Relaxed surfaces of MnS2 (Pa-3)

Miller indices refer to the conventional cell with roughly a = 6.1 Å. A slab's termination, or an adsorbate's site, needn't be the most stable one. Unless it was free, the lattice is the bulk crystal's, which may come from another functional.

A (110) slab (24 Mn and 48 S atoms), relaxed in r2SCAN with the first 24 atoms held:
72
Lattice="8.5616 0 0 0 12.1223 0 0 0 26.2722" pbc="T T F"
S 5.57 0.601 11.424
Mn 2.122 3.031 11.426
Mn 6.425 3.031 11.448
S 7.28 5.461 11.421
S 5.57 6.662 11.424
Mn 2.122 9.092 11.426
Mn 6.425 9.092 11.448
S 7.28 11.522 11.421
S 2.147 0.601 12.281
S 2.147 6.662 12.281
S 4.29 3.631 12.711
S 4.29 9.692 12.711
Mn 0.004 0 13.589
Mn 4.263 0 13.566
S 7.71 2.429 13.564
S 0.86 3.631 13.561
Mn 0.004 6.061 13.589
Mn 4.263 6.061 13.566
S 7.71 8.49 13.564
S 0.86 9.692 13.561
S 4.287 2.429 14.422
S 4.287 8.49 14.422
S 6.431 5.461 14.851
S 6.431 11.522 14.851
S 1.364 0.859 7.21
S 8.229 4.162 7.243
S 1.363 6.92 7.21
S 8.228 10.225 7.244
S 2.721 5.369 7.537
S 2.722 11.43 7.536
S 6.082 0.568 7.937
S 6.082 6.63 7.937
Mn 1.471 3.223 8.214
Mn 1.471 9.285 8.215
Mn 6.942 2.644 8.384
Mn 6.943 8.705 8.383
Mn 8.26 0.03 8.9
Mn 8.26 6.09 8.898
Mn 4.254 0.063 9.309
Mn 4.253 6.125 9.309
S 3.437 2.454 9.366
S 5.076 3.736 9.404
S 3.437 8.514 9.366
S 5.076 9.796 9.404
S 0.02 2.387 10.133
S 0.02 8.448 10.133
S 2.197 5.54 10.526
S 2.198 11.601 10.525
S 1.321 0.613 15.582
S 2.998 5.438 15.566
S 1.321 6.674 15.582
S 2.998 11.5 15.566
Mn 6.419 3.038 15.759
Mn 6.419 9.099 15.759
Mn 2.206 3.019 15.886
Mn 2.206 9.08 15.886
S 6.423 0.528 16.623
S 6.423 6.588 16.624
S 0.002 3.583 17.056
S 0.003 9.642 17.056
Mn 4.191 6.047 17.666
Mn 4.192 12.108 17.666
Mn 0.407 0.04 17.784
S 5.092 3.765 17.755
Mn 0.406 6.1 17.783
S 5.093 9.826 17.755
S 3.562 2.331 17.951
S 3.562 8.393 17.951
S 0.051 2.248 18.635
S 0.052 8.308 18.635
S 2.347 5.619 18.885
S 2.349 11.681 18.886

A (100) slab (8 Mn and 16 S atoms), relaxed in r2SCAN:
24
Lattice="6.0546 0 0 0 6.0534 0 0 0 24.5744" pbc="T T F"
S 3.669 2.309 7.102
S 5.413 5.337 7.102
Mn 5.946 3.024 7.895
Mn 3.136 6.051 7.895
S 0.612 0.569 8.199
S 2.416 3.596 8.198
S 3.643 0.659 10.215
S 5.438 3.686 10.216
Mn 0.064 0.055 10.701
Mn 2.963 3.082 10.701
S 0.599 2.469 11.404
S 2.428 5.496 11.404
S 3.627 2.469 13.17
S 5.456 5.496 13.171
Mn 3.091 0.055 13.873
Mn 5.991 3.081 13.874
S 0.617 0.659 14.359
S 2.412 3.686 14.359
S 3.638 0.57 16.376
S 5.442 3.596 16.375
Mn 2.918 3.024 16.68
Mn 0.108 6.051 16.679
S 0.641 2.31 17.472
S 2.386 5.336 17.473

A (210) slab (32 Mn and 64 S atoms, net moment 4.5 μB), relaxed in r2SCAN with the first 44 atoms held:
96
Lattice="12.1091 0 0 0 13.5497 0 0 0 25.1114" pbc="T T F"
S 2.421 5.693 10.642
S 8.475 5.693 10.642
S 0.606 12.468 10.642
S 6.661 12.468 10.642
S 2.426 2.169 10.911
S 8.481 2.169 10.911
S 0.601 8.944 10.911
S 6.656 8.944 10.911
Mn 6.039 1.354 11.202
Mn 12.093 1.354 11.202
Mn 3.043 8.129 11.202
Mn 9.098 8.129 11.202
S 3.634 0.553 11.459
S 9.688 0.553 11.459
S 5.448 7.328 11.459
S 11.503 7.328 11.459
S 5.453 3.807 11.729
S 11.508 3.807 11.729
S 3.629 10.582 11.729
S 9.683 10.582 11.729
Mn 3.011 4.065 12.556
Mn 9.066 4.065 12.556
Mn 0.016 10.84 12.556
Mn 6.07 10.84 12.556
S 0.606 4.341 13.35
S 6.661 4.341 13.35
S 2.421 11.115 13.35
S 8.475 11.115 13.35
S 0.601 0.817 13.619
S 6.656 0.817 13.619
S 2.426 7.592 13.619
S 8.481 7.592 13.619
Mn 3.043 0.002 13.91
Mn 9.098 0.002 13.91
Mn 6.039 6.776 13.91
Mn 12.093 6.776 13.91
S 3.634 5.976 14.167
S 9.688 5.976 14.167
S 5.448 12.751 14.167
S 11.503 12.751 14.167
S 3.629 2.455 14.437
S 9.683 2.455 14.437
S 5.453 9.23 14.437
S 11.508 9.23 14.437
S 1.957 0.385 7.816
S 1.07 7.16 7.816
S 9.433 0.434 7.855
S 5.703 7.209 7.855
Mn 11.756 0.27 7.957
Mn 3.38 7.045 7.957
S 6.674 3.519 8.231
S 0.799 3.708 8.191
S 8.462 10.294 8.231
S 2.228 10.482 8.191
Mn 2.951 2.469 8.55
Mn 9.007 2.755 8.591
Mn 0.076 9.244 8.55
Mn 6.13 9.529 8.591
S 5.405 1.954 8.756
S 11.481 2.345 8.779
S 9.732 8.729 8.756
S 3.655 9.12 8.779
S 9.661 5.146 9.006
S 5.475 11.92 9.006
S 3.603 4.989 9.069
S 11.533 11.763 9.069
Mn 0.025 5.621 9.607
Mn 3.002 12.396 9.607
Mn 6.102 5.503 9.687
Mn 9.034 12.278 9.687
Mn 6.041 2.568 15.398
Mn 9.096 9.342 15.398
Mn 12.094 2.613 15.458
Mn 3.043 9.387 15.458
S 2.452 3.114 16.056
S 8.602 3.161 16.081
S 0.575 9.889 16.056
S 6.535 9.936 16.081
S 6.628 5.705 16.398
S 0.754 6.182 16.364
S 8.509 12.48 16.398
S 2.274 12.957 16.364
Mn 3.04 5.461 16.451
Mn 12.096 12.236 16.451
Mn 9.342 5.588 16.568
Mn 5.795 12.363 16.568
S 5.106 4.392 16.909
S 11.571 4.638 16.916
S 10.031 11.166 16.909
S 3.565 11.413 16.916
Mn 8.89 1.04 17.068
Mn 6.246 7.815 17.068
S 11.247 0.849 17.155
S 3.89 7.624 17.155
S 6.524 0.983 17.266
S 8.612 7.758 17.266

A (201) slab (16 Mn and 32 S atoms, net moment 3.2 μB), relaxed in r2SCAN:
48
Lattice="6.0534 0 0 0 13.5502 0 0 0 24.8447" pbc="T T F"
S 3.19 5.07 7.469
S 2.296 8.549 7.543
S 3.647 10.125 7.84
Mn 6.014 9.33 8.115
Mn 3.332 2.852 8.19
S 2.397 0.509 8.266
S 5.638 2.405 8.425
S 0.593 5.881 8.729
Mn 2.881 6.591 9.047
Mn 0.09 0.274 9.201
S 5.286 7.358 9.359
S 0.631 11.318 9.451
S 3.689 13.325 9.735
Mn 3.116 10.827 10.174
Mn 6.01 3.966 10.266
S 2.399 3.262 10.415
S 3.615 4.9 10.824
S 2.447 8.312 10.798
S 5.512 10.642 11.061
S 0.662 0.607 11.584
Mn 6.026 8.04 11.673
Mn 3.146 1.332 11.785
S 5.497 2.199 12.172
S 0.563 5.622 12.332
S 3.589 7.922 12.513
S 2.47 11.345 12.673
Mn 0.119 12.212 13.06
Mn 2.999 5.504 13.172
S 3.689 12.937 13.26
S 2.485 2.902 13.783
S 5.473 5.232 14.047
S 0.589 8.645 14.021
S 5.425 10.283 14.43
Mn 2.984 9.578 14.579
Mn 0.09 2.717 14.67
S 0.662 0.219 15.11
S 3.657 2.226 15.394
S 2.259 6.187 15.485
Mn 3.116 13.27 15.644
Mn 5.908 6.953 15.798
S 3.62 7.663 16.116
S 2.611 11.14 16.42
S 5.423 13.035 16.579
Mn 2.988 4.214 16.73
Mn 0.306 10.693 16.654
S 0.62 3.42 17.005
S 5.322 4.995 17.301
S 0.164 8.475 17.376
